Relaxed structures from a DFT study of the 180° domain wall on (21-30) in wurtzite Al0.546Sc0.454N

They can include metastable forms and reference structures, such as a clean host or a free molecule. Learned potentials proposed many of the starting structures, and made any amorphous part.

The alloy with the wall at one place (Al59N108Sc49), relaxed in r2SCAN+rVV10:
216
Lattice="9.9367 0 0 0 8.8042 0 0.0062 3.1176 29.5102" pbc="T T T"
N 2.716 0.245 0.189
Al 9.53 0.228 0.335
Al 4.609 0.252 0.354
N 7.59 0.089 0.514
N 0.007 2.005 0.741
Sc 2.23 2.161 0.75
N 4.99 2.138 0.795
Sc 7.197 2.056 0.861
N 2.744 5.766 1.429
Al 4.666 5.877 1.517
Sc 9.55 5.997 1.557
N 5.022 7.775 1.721
N 0.243 7.923 1.677
N 7.438 5.992 1.791
Sc 2.294 7.781 1.756
Al 6.967 7.813 1.897
Sc 9.654 2.847 2.61
Al 4.57 2.855 2.599
N 2.656 2.847 2.695
N 7.569 2.904 2.737
Al 2.2 4.702 2.906
N 5.087 4.669 2.949
N 0.339 4.738 2.965
Al 6.999 4.672 3.081
Sc 9.651 8.554 3.585
N 7.449 8.654 3.575
N 2.548 8.532 3.73
Sc 4.698 8.522 3.677
Al 2.162 1.58 4.037
N 5.142 1.75 4.016
N 0.282 1.609 4.098
Al 7.021 1.667 4.073
N 2.634 5.473 4.604
Al 4.562 5.321 4.685
N 7.602 5.118 4.825
Sc 9.695 5.254 4.855
N 5.211 7.038 5.002
Al 2.069 7.25 5.071
Sc 7.254 7.165 5.088
N 0.048 7.282 5.224
N 2.734 2.14 5.707
Al 4.628 2.243 5.762
Sc 9.569 2.148 5.941
N 7.467 2.176 5.904
Al 6.991 4.036 6.242
Sc 2.312 4.072 6.198
N 5.026 4.112 6.17
N 0.246 4.036 6.445
N 2.711 7.707 6.769
Sc 4.777 7.745 6.884
Al 9.474 7.795 7.005
N 5.098 0.992 7.104
N 7.493 7.859 7.096
Sc 2.224 0.862 7.228
Al 7.016 0.933 7.303
N 0.128 9.534 7.36
Al 4.634 4.668 8.011
N 7.592 4.687 7.996
N 2.772 4.562 8.123
Al 9.508 4.712 8.057
N 0.072 6.517 8.278
Sc 2.174 6.487 8.342
N 5.124 6.441 8.48
Al 7.05 6.522 8.454
Sc 4.71 1.591 9.043
N 7.433 1.54 9.119
N 2.562 1.692 9.117
Sc 9.597 1.576 9.18
N 5.261 3.52 9.31
Al 7.103 3.466 9.42
Al 2.053 3.493 9.471
N 0.127 3.618 9.524
Al 4.576 7.11 10.186
N 7.559 7.172 10.197
Sc 9.628 7.154 10.23
N 2.626 7.063 10.278
N 5.102 8.902 10.446
Al 7.018 8.999 10.501
Sc 2.225 9.075 10.589
N 0.122 9.117 10.733
N 2.579 4.119 11.17
Sc 4.669 4.12 11.175
N 7.575 4.079 11.211
Al 9.495 4.063 11.29
Al 2.066 5.865 11.646
Al 7.082 5.94 11.597
N 5.229 6.042 11.557
N 0.137 5.81 11.773
N 7.454 9.653 12.332
N 2.76 9.712 12.413
Sc 4.825 9.665 12.391
Al 9.403 9.668 12.393
N 5.243 2.836 12.649
Al 7.122 2.82 12.626
N 9.847 2.729 12.672
Sc 2.076 2.789 12.666
N 2.677 6.458 13.324
N 7.518 6.518 13.421
Al 9.463 6.487 13.438
Sc 4.748 6.533 13.496
Sc 2.13 8.374 13.797
Al 7.077 8.373 13.82
N 9.923 8.374 13.752
N 5.197 8.463 14.029
Al 9.41 3.396 14.408
N 7.486 3.479 14.409
N 2.739 3.347 14.504
Sc 4.816 3.341 14.607
N 9.929 5.189 14.757
Sc 2.149 5.223 14.886
Al 7.121 5.297 14.893
N 5.197 5.306 15.102
N 7.585 8.877 15.538
Al 9.482 9.02 15.481
N 2.743 8.967 15.658
N 9.81 2.088 15.774
Al 4.677 8.999 15.752
Sc 2.126 2.083 15.948
Sc 7.301 2.062 15.998
N 5.158 1.986 16.167
N 7.325 5.878 16.799
Sc 9.888 5.867 16.77
N 2.077 5.743 16.88
Al 5.315 5.883 16.866
N 9.667 7.9 16.98
Al 7.689 7.779 17.056
Sc 2.638 7.665 17.208
N 4.826 7.685 17.194
N 2.055 2.865 17.835
Al 5.288 2.74 17.89
Sc 9.889 2.777 17.873
N 7.274 2.804 18.003
Al 2.697 4.584 18.215
N 4.67 4.599 18.182
Al 7.669 4.648 18.29
N 9.519 4.684 18.427
Al 5.319 8.45 18.847
N 7.272 8.533 18.767
Sc 0.029 8.383 18.979
N 2.093 8.387 19.044
N 4.717 10.231 19.127
Sc 2.599 10.343 19.277
Al 7.704 10.315 19.368
N 9.621 10.372 19.51
Al 5.174 5.24 19.938
N 7.025 5.175 19.933
N 2.169 5.133 19.998
Al 0.263 5.205 20.088
N 9.532 6.936 20.395
Sc 2.76 7.088 20.45
Sc 7.443 7.129 20.391
N 4.973 7.197 20.36
N 7.154 10.745 21.115
Sc 5.073 10.88 21.061
N 2.204 2.253 21.205
Al 0.283 11.017 21.184
N 4.585 4.104 21.313
Al 2.668 4.05 21.483
Sc 7.672 3.958 21.476
N 9.763 4.033 21.572
Sc 0.015 7.701 22.244
Al 5.285 7.798 22.243
N 2.071 7.623 22.287
N 7.241 7.822 22.439
N 4.629 9.517 22.538
N 9.682 9.774 22.501
Sc 2.552 9.6 22.644
Al 7.74 9.701 22.572
Sc 5.065 4.707 23.228
N 2.222 4.65 23.342
N 7.16 4.693 23.343
Al 0.279 4.652 23.356
N 4.56 6.658 23.54
Al 2.676 6.53 23.657
N 9.599 6.388 23.805
Al 7.698 6.457 23.762
N 7.311 10.447 24.284
Sc 5.138 10.315 24.378
Sc 0.111 10.328 24.457
N 2.244 10.325 24.578
N 4.527 3.413 24.708
Al 7.732 3.489 24.706
Al 2.658 3.367 24.772
N 9.65 3.526 24.785
Al 0.269 7.094 25.441
N 2.23 7.249 25.389
N 7.11 6.973 25.471
Sc 5.024 7.119 25.522
Sc 7.588 8.955 25.808
N 9.651 8.846 25.87
Al 2.732 9.064 25.918
N 4.668 9.091 26.003
N 7.15 4.082 26.397
N 2.201 3.826 26.573
Al 0.249 3.978 26.558
Sc 5.078 4.024 26.569
Al 7.735 5.814 26.81
N 9.729 5.816 26.779
Sc 2.485 5.894 26.995
N 4.545 5.923 27.149
N 7.06 9.632 27.65
N 2.353 9.62 27.745
Al 5.171 9.629 27.73
Sc 0.198 9.665 27.738
Al 2.8 11.464 27.973
Sc 7.484 11.583 27.999
N 9.619 11.679 27.988
N 4.808 11.446 28.109
N 7.226 6.345 28.61
Sc 9.858 6.532 28.745
Al 5.235 6.443 28.778
N 2.055 6.721 28.813
Al 2.836 8.368 29.13
N 4.87 8.32 29.178
Sc 7.321 8.396 29.233
N 9.397 8.457 29.178
